Relaxed structures from a DFT study of Zn on Ru's site at the coherent twin boundary on (10-11) in Ru (P63/mmc)

They can include metastable forms and reference structures, such as a clean host or a free molecule. Learned potentials proposed many of the starting structures, and made any amorphous part.

A guest at one site (Ru251Zn), relaxed in r2SCAN:
252
Lattice="0 -9.7272 0 9.465 4.8636 0 0 0 37.0777" pbc="T T T"
Ru 0.001 -4.652 0.803
Ru 5.408 -4.652 0.803
Ru 2.704 -4.608 0.823
Ru 8.111 -4.65 0.803
Ru 1.353 0.189 0.789
Ru 4.055 0.189 0.789
Ru 6.763 0.214 0.803
Zn 2.704 -7.264 1.143
Ru 1.35 -2.402 1.145
Ru 4.059 -2.402 1.145
Ru 6.778 -2.406 1.146
Ru 9.448 -2.401 1.141
Ru 5.426 2.463 1.141
Ru 8.095 2.458 1.146
Ru 5.411 -0.919 2.846
Ru 9.463 3.945 2.846
Ru 6.762 -5.768 2.856
Ru 1.354 -5.742 2.87
Ru 4.055 -5.742 2.87
Ru 2.704 -0.901 2.853
Ru 8.111 -0.905 2.856
Ru 1.349 -8.397 3.217
Ru 2.704 -3.533 3.195
Ru 5.412 -3.524 3.203
Ru 8.116 -3.528 3.198
Ru 4.06 1.33 3.217
Ru 6.758 1.336 3.198
Ru 9.461 1.34 3.203
Ru 2.704 -6.903 4.917
Ru 5.411 -6.903 4.922
Ru 1.353 -2.041 4.922
Ru 4.056 -2.041 4.922
Ru 6.758 -2.038 4.923
Ru 9.463 -2.039 4.922
Ru 8.115 2.826 4.923
Ru 0.009 -9.51 5.228
Ru 1.348 -4.653 5.247
Ru 4.06 -4.653 5.247
Ru 6.761 -4.659 5.241
Ru 2.704 0.197 5.236
Ru 5.399 0.217 5.228
Ru 8.112 0.204 5.241
Ru 1.352 -8.027 6.944
Ru -0.001 -3.168 6.941
Ru 2.704 -3.176 6.937
Ru 5.409 -3.168 6.941
Ru 8.114 -3.168 6.939
Ru 4.056 1.701 6.944
Ru 6.76 1.695 6.939
Ru 2.704 -5.759 7.323
Ru 5.41 -5.746 7.33
Ru 1.351 -0.876 7.334
Ru 4.058 -0.876 7.334
Ru 6.762 -0.881 7.334
Ru 9.464 -0.882 7.33
Ru 8.112 3.983 7.334
Ru 0.001 -9.18 9.216
Ru 1.352 -6.94 9.22
Ru 4.056 -6.94 9.22
Ru 1.352 -4.316 9.22
Ru 4.056 -4.316 9.22
Ru 6.76 -4.317 9.218
Ru 0 -2.075 9.216
Ru 2.704 -2.077 9.214
Ru 5.409 -2.075 9.216
Ru 8.113 -2.078 9.217
Ru 2.704 0.545 9.213
Ru 5.408 0.547 9.216
Ru 8.114 0.547 9.218
Ru 6.761 2.786 9.217
Ru 0 -5.747 11.104
Ru 2.704 -5.745 11.102
Ru 5.409 -5.747 11.104
Ru 1.353 -0.884 11.104
Ru 4.056 -0.884 11.104
Ru 6.761 -0.884 11.104
Ru 8.113 3.979 11.104
Ru 1.352 -8.033 11.496
Ru 0.001 -3.169 11.493
Ru 2.704 -3.168 11.493
Ru 5.408 -3.169 11.493
Ru 8.113 -3.169 11.494
Ru 4.057 1.695 11.496
Ru 6.761 1.695 11.494
Ru 0 -9.522 13.193
Ru 1.352 -4.66 13.194
Ru 4.056 -4.66 13.194
Ru 6.76 -4.66 13.193
Ru 2.704 0.205 13.193
Ru 5.409 0.205 13.193
Ru 8.113 0.204 13.193
Ru 0 -6.906 13.514
Ru 2.704 -6.906 13.514
Ru 5.408 -6.906 13.514
Ru 1.352 -2.042 13.514
Ru 4.057 -2.042 13.514
Ru 6.761 -2.043 13.514
Ru 8.113 2.821 13.514
Ru 1.352 -8.392 15.235
Ru 0 -3.529 15.235
Ru 2.704 -3.529 15.234
Ru 5.408 -3.529 15.235
Ru 8.113 -3.529 15.235
Ru 4.057 1.335 15.235
Ru 6.761 1.335 15.235
Ru 1.352 -5.771 15.582
Ru 4.057 -5.771 15.582
Ru 6.761 -5.77 15.581
Ru 0 -0.907 15.581
Ru 2.704 -0.907 15.581
Ru 5.408 -0.907 15.581
Ru 8.113 -0.907 15.581
Ru 0 -7.266 17.288
Ru 2.704 -7.266 17.288
Ru 1.352 -2.402 17.288
Ru 4.057 -2.402 17.288
Ru 6.761 -2.402 17.288
Ru 5.408 2.461 17.288
Ru 8.113 2.461 17.288
Ru 0 -4.647 17.629
Ru 2.704 -4.647 17.63
Ru 5.409 -4.647 17.629
Ru 8.113 -4.647 17.629
Ru 1.352 0.217 17.63
Ru 4.056 0.217 17.63
Ru 6.761 0.217 17.629
Ru 1.352 -6.138 19.343
Ru 4.056 -6.138 19.343
Ru 6.761 -6.138 19.343
Ru 0 -1.274 19.343
Ru 2.704 -1.274 19.343
Ru 5.408 -1.274 19.343
Ru 8.113 -1.274 19.343
Ru 0 -8.382 19.684
Ru 1.352 -3.518 19.684
Ru 4.056 -3.518 19.684
Ru 6.761 -3.519 19.684
Ru 2.704 1.345 19.684
Ru 5.408 1.345 19.684
Ru 8.113 1.345 19.684
Ru 0 -5.014 21.391
Ru 2.704 -5.014 21.391
Ru 5.409 -5.014 21.391
Ru 8.113 -5.014 21.391
Ru 1.352 -0.15 21.391
Ru 4.056 -0.15 21.391
Ru 6.761 -0.15 21.391
Ru 1.352 -7.256 21.738
Ru 4.056 -7.256 21.738
Ru 0 -2.393 21.738
Ru 2.704 -2.393 21.737
Ru 5.409 -2.393 21.738
Ru 8.113 -2.392 21.738
Ru 6.761 2.471 21.738
Ru 0 -8.742 23.458
Ru 1.352 -3.879 23.458
Ru 4.056 -3.879 23.458
Ru 6.761 -3.879 23.458
Ru 2.704 0.985 23.458
Ru 5.408 0.985 23.458
Ru 8.113 0.985 23.458
Ru 0 -6.125 23.779
Ru 2.704 -6.125 23.778
Ru 5.409 -6.125 23.779
Ru 1.352 -1.262 23.779
Ru 4.056 -1.262 23.779
Ru 6.761 -1.261 23.779
Ru 8.112 3.602 23.779
Ru 1.353 -7.616 25.478
Ru 4.056 -7.616 25.478
Ru -0.001 -2.752 25.478
Ru 2.704 -2.752 25.478
Ru 5.409 -2.752 25.478
Ru 8.113 -2.752 25.478
Ru 6.76 2.112 25.478
Ru 1.352 -5.037 25.868
Ru 4.056 -5.037 25.868
Ru 6.761 -5.037 25.868
Ru 0 -0.175 25.869
Ru 2.704 -0.174 25.869
Ru 5.408 -0.175 25.869
Ru 8.112 -0.174 25.868
Ru 1.352 -8.708 27.755
Ru 0 -6.468 27.756
Ru 2.704 -6.467 27.755
Ru 5.409 -6.468 27.756
Ru 0 -3.844 27.755
Ru 2.704 -3.844 27.755
Ru 5.408 -3.844 27.755
Ru 8.112 -3.844 27.755
Ru 1.353 -1.604 27.754
Ru 4.056 -1.604 27.754
Ru 6.761 -1.603 27.755
Ru 4.057 1.019 27.755
Ru 6.761 1.02 27.755
Ru 8.113 3.26 27.755
Ru 1.351 -5.039 29.641
Ru 4.057 -5.039 29.641
Ru 6.76 -5.039 29.641
Ru 0 -0.174 29.642
Ru 2.704 -0.177 29.641
Ru 5.408 -0.174 29.642
Ru 8.113 -0.176 29.641
Ru 1.351 -7.617 30.031
Ru 4.058 -7.617 30.031
Ru 0.001 -2.755 30.034
Ru 2.704 -2.755 30.033
Ru 5.408 -2.755 30.034
Ru 8.112 -2.752 30.031
Ru 6.762 2.112 30.031
Ru 2.704 -6.129 31.728
Ru 5.41 -6.126 31.735
Ru 1.352 -1.265 31.729
Ru 4.056 -1.265 31.729
Ru 6.761 -1.264 31.732
Ru 9.464 -1.263 31.735
Ru 8.113 3.599 31.732
Ru 1.352 -3.885 32.049
Ru 4.056 -3.885 32.049
Ru 6.76 -3.879 32.051
Ru 9.463 -3.882 32.052
Ru 2.704 0.99 32.054
Ru 5.41 0.982 32.052
Ru 8.113 0.985 32.051
Ru 1.352 -7.264 33.767
Ru 4.056 -7.264 33.767
Ru 0 -2.39 33.778
Ru 2.704 -2.394 33.77
Ru 5.409 -2.39 33.778
Ru 8.111 -2.396 33.772
Ru 6.763 2.468 33.772
Ru 0.012 -5.027 34.132
Ru 2.704 -5.007 34.126
Ru 5.396 -5.027 34.132
Ru 8.113 -5.012 34.119
Ru 1.347 -0.156 34.113
Ru 4.061 -0.156 34.113
Ru 6.76 -0.148 34.119
Ru 0.003 -8.383 35.83
Ru 1.352 -3.519 35.828
Ru 4.057 -3.519 35.828
Ru 6.762 -3.521 35.826
Ru 2.704 1.314 35.809
Ru 5.406 1.344 35.83
Ru 8.112 1.343 35.826
Ru 1.341 -6.137 36.154
Ru 4.067 -6.137 36.154
Ru 6.76 -6.141 36.166
Ru 2.704 -1.267 36.172
Ru 5.41 -1.28 36.166
Ru 8.114 -1.277 36.166
Ru 9.463 3.583 36.166

A guest at one site (Ru251Zn), relaxed in r2SCAN:
252
Lattice="0 -9.7272 0 9.465 4.8636 0 0 0 37.0777" pbc="T T T"
Ru 2.707 -4.649 0.804
Ru 5.426 -4.645 0.804
Ru 8.097 -4.65 0.808
Zn 1.352 0.214 0.804
Ru 4.072 0.214 0.808
Ru 6.743 0.219 0.804
Ru 9.463 0.215 0.804
Ru 1.352 -2.44 1.126
Ru 4.056 -2.4 1.147
Ru 6.76 -2.4 1.146
Ru 5.409 2.463 1.146
Ru 8.114 2.464 1.147
Ru 0.002 -7.239 1.161
Ru 2.703 -7.239 1.161
Ru 1.352 -5.778 2.848
Ru 4.059 -5.767 2.854
Ru 6.761 -5.77 2.854
Ru 2.715 -0.91 2.868
Ru 5.408 -0.906 2.854
Ru 8.111 -0.903 2.854
Ru 9.455 3.954 2.868
Ru 1.352 -8.361 3.218
Ru 0 -3.53 3.198
Ru 2.704 -3.53 3.198
Ru 5.41 -3.527 3.2
Ru 8.116 -3.531 3.196
Ru 4.053 1.333 3.196
Ru 6.76 1.336 3.2
Ru 2.709 -6.901 4.927
Ru 5.406 -6.909 4.921
Ru 1.352 -2.052 4.914
Ru 4.043 -2.03 4.908
Ru 6.763 -2.046 4.921
Ru 9.46 -2.038 4.927
Ru 8.126 2.833 4.908
Ru 0.001 -9.517 5.245
Ru 1.352 -4.661 5.244
Ru 4.057 -4.663 5.235
Ru 6.758 -4.659 5.242
Ru 2.703 0.21 5.245
Ru 5.411 0.205 5.242
Ru 8.112 0.201 5.235
Ru 1.352 -8.038 6.938
Ru 0 -3.165 6.943
Ru 2.704 -3.165 6.943
Ru 5.407 -3.171 6.94
Ru 8.111 -3.168 6.939
Ru 4.058 1.695 6.939
Ru 6.762 1.693 6.94
Ru 0 -5.744 7.332
Ru 2.704 -5.744 7.332
Ru 5.409 -5.747 7.329
Ru 1.352 -0.882 7.336
Ru 4.057 -0.886 7.327
Ru 6.76 -0.884 7.329
Ru 8.112 3.977 7.327
Ru 0.001 -9.181 9.219
Ru 1.352 -6.939 9.216
Ru 4.056 -6.942 9.217
Ru 1.352 -4.316 9.217
Ru 4.056 -4.317 9.213
Ru 6.76 -4.318 9.219
Ru 2.706 -2.077 9.218
Ru 5.409 -2.077 9.217
Ru 8.113 -2.078 9.217
Ru 2.703 0.547 9.219
Ru 5.41 0.545 9.219
Ru 8.113 0.547 9.213
Ru 6.76 2.786 9.217
Ru 9.463 2.787 9.218
Ru 0 -5.749 11.105
Ru 2.704 -5.749 11.105
Ru 5.409 -5.749 11.104
Ru 1.352 -0.884 11.103
Ru 4.057 -0.883 11.103
Ru 6.76 -0.885 11.104
Ru 8.112 3.981 11.103
Ru 1.352 -8.033 11.493
Ru 0 -3.17 11.494
Ru 2.704 -3.17 11.494
Ru 5.408 -3.171 11.493
Ru 8.112 -3.168 11.494
Ru 4.057 1.695 11.494
Ru 6.761 1.693 11.493
Ru 0 -9.524 13.193
Ru 1.352 -4.66 13.193
Ru 4.056 -4.659 13.193
Ru 6.76 -4.66 13.193
Ru 2.704 0.204 13.193
Ru 5.409 0.203 13.193
Ru 8.113 0.204 13.193
Ru 0 -6.906 13.514
Ru 2.704 -6.906 13.514
Ru 5.409 -6.907 13.514
Ru 1.352 -2.043 13.513
Ru 4.057 -2.043 13.514
Ru 6.761 -2.043 13.514
Ru 8.113 2.821 13.514
Ru 1.352 -8.393 15.235
Ru 0 -3.529 15.235
Ru 2.704 -3.529 15.235
Ru 5.409 -3.529 15.235
Ru 8.113 -3.529 15.234
Ru 4.056 1.335 15.234
Ru 6.76 1.335 15.235
Ru 1.352 -5.771 15.581
Ru 4.057 -5.771 15.581
Ru 6.761 -5.771 15.581
Ru 0 -0.908 15.581
Ru 2.704 -0.908 15.581
Ru 5.409 -0.907 15.581
Ru 8.113 -0.907 15.581
Ru 0 -7.266 17.288
Ru 2.704 -7.266 17.288
Ru 1.352 -2.402 17.288
Ru 4.056 -2.402 17.288
Ru 6.761 -2.403 17.288
Ru 5.409 2.461 17.288
Ru 8.113 2.461 17.288
Ru 0 -4.647 17.629
Ru 2.704 -4.647 17.629
Ru 5.408 -4.647 17.629
Ru 8.113 -4.647 17.629
Ru 1.352 0.216 17.629
Ru 4.056 0.217 17.629
Ru 6.761 0.217 17.629
Ru 1.352 -6.137 19.343
Ru 4.056 -6.137 19.343
Ru 6.761 -6.137 19.343
Ru 0 -1.274 19.343
Ru 2.704 -1.274 19.343
Ru 5.409 -1.274 19.343
Ru 8.113 -1.274 19.343
Ru 0 -8.382 19.684
Ru 1.352 -3.518 19.684
Ru 4.056 -3.518 19.684
Ru 6.761 -3.518 19.684
Ru 2.704 1.345 19.684
Ru 5.409 1.345 19.684
Ru 8.113 1.345 19.684
Ru 0 -5.013 21.391
Ru 2.704 -5.013 21.391
Ru 5.409 -5.014 21.391
Ru 8.113 -5.013 21.391
Ru 1.352 -0.15 21.391
Ru 4.056 -0.15 21.391
Ru 6.761 -0.15 21.391
Ru 1.352 -7.255 21.738
Ru 4.056 -7.256 21.738
Ru 0 -2.392 21.737
Ru 2.704 -2.392 21.737
Ru 5.409 -2.392 21.737
Ru 8.113 -2.392 21.738
Ru 6.761 2.472 21.737
Ru 0 -8.742 23.459
Ru 1.352 -3.878 23.458
Ru 4.056 -3.878 23.458
Ru 6.761 -3.878 23.458
Ru 2.704 0.986 23.459
Ru 5.408 0.986 23.458
Ru 8.113 0.986 23.458
Ru 0 -6.124 23.779
Ru 2.704 -6.124 23.779
Ru 5.408 -6.124 23.779
Ru 1.352 -1.261 23.779
Ru 4.057 -1.261 23.779
Ru 6.761 -1.261 23.779
Ru 8.113 3.602 23.779
Ru 1.352 -7.614 25.478
Ru 4.056 -7.616 25.478
Ru 0 -2.751 25.479
Ru 2.705 -2.751 25.479
Ru 5.409 -2.751 25.478
Ru 8.113 -2.752 25.478
Ru 6.761 2.113 25.478
Ru 1.352 -5.036 25.869
Ru 4.056 -5.037 25.869
Ru 6.76 -5.037 25.868
Ru 0 -0.173 25.868
Ru 2.704 -0.173 25.868
Ru 5.409 -0.173 25.868
Ru 8.113 -0.174 25.869
Ru 1.352 -8.707 27.756
Ru -0.001 -6.467 27.757
Ru 2.705 -6.467 27.757
Ru 5.408 -6.466 27.755
Ru 0 -3.843 27.755
Ru 2.704 -3.843 27.755
Ru 5.409 -3.843 27.755
Ru 8.112 -3.844 27.756
Ru 1.352 -1.602 27.755
Ru 4.056 -1.604 27.753
Ru 6.761 -1.603 27.755
Ru 4.057 1.02 27.756
Ru 6.761 1.021 27.755
Ru 8.113 3.26 27.753
Ru 1.352 -5.037 29.644
Ru 4.056 -5.039 29.643
Ru 6.76 -5.037 29.641
Ru 0.001 -0.174 29.64
Ru 2.704 -0.174 29.64
Ru 5.41 -0.173 29.641
Ru 8.113 -0.175 29.643
Ru 1.352 -7.614 30.033
Ru 4.056 -7.616 30.032
Ru 0.001 -2.752 30.033
Ru 2.704 -2.752 30.033
Ru 5.409 -2.753 30.033
Ru 8.113 -2.752 30.032
Ru 6.76 2.11 30.033
Ru 2.706 -6.131 31.729
Ru 5.408 -6.126 31.729
Ru 1.352 -1.255 31.737
Ru 4.058 -1.264 31.732
Ru 6.761 -1.262 31.729
Ru 9.463 -1.267 31.729
Ru 8.111 3.599 31.732
Ru -0.001 -8.749 32.049
Ru 2.705 0.978 32.049
Ru 1.352 -3.873 32.055
Ru 4.056 -3.881 32.051
Ru 6.762 -3.88 32.054
Ru 5.407 0.984 32.054
Ru 8.113 0.983 32.051
Ru 4.046 -7.269 33.786
Ru 1.352 -7.248 33.777
Ru 2.708 -2.398 33.767
Ru 5.408 -2.392 33.772
Ru 8.123 -2.406 33.786
Ru 6.761 2.471 33.772
Ru 9.461 2.465 33.767
Ru 0 -5.015 34.119
Ru 2.704 -5.015 34.119
Ru 5.406 -5.019 34.118
Ru 8.111 -5.017 34.117
Ru 1.352 -0.155 34.123
Ru 4.058 -0.153 34.117
Ru 6.763 -0.155 34.118
Ru 1.352 -3.515 35.832
Ru 4.06 -3.523 35.824
Ru 6.765 -3.52 35.828
Ru 9.46 -3.516 35.809
Ru 2.709 1.348 35.809
Ru 5.404 1.343 35.828
Ru 8.109 1.34 35.824
Ru 1.352 -6.146 36.168
Ru 4.059 -6.127 36.175
Ru 6.759 -6.141 36.165
Ru 0.002 -1.305 36.152
Ru 2.703 -1.305 36.152
Ru 5.41 -1.278 36.165
Ru 8.111 -1.263 36.175
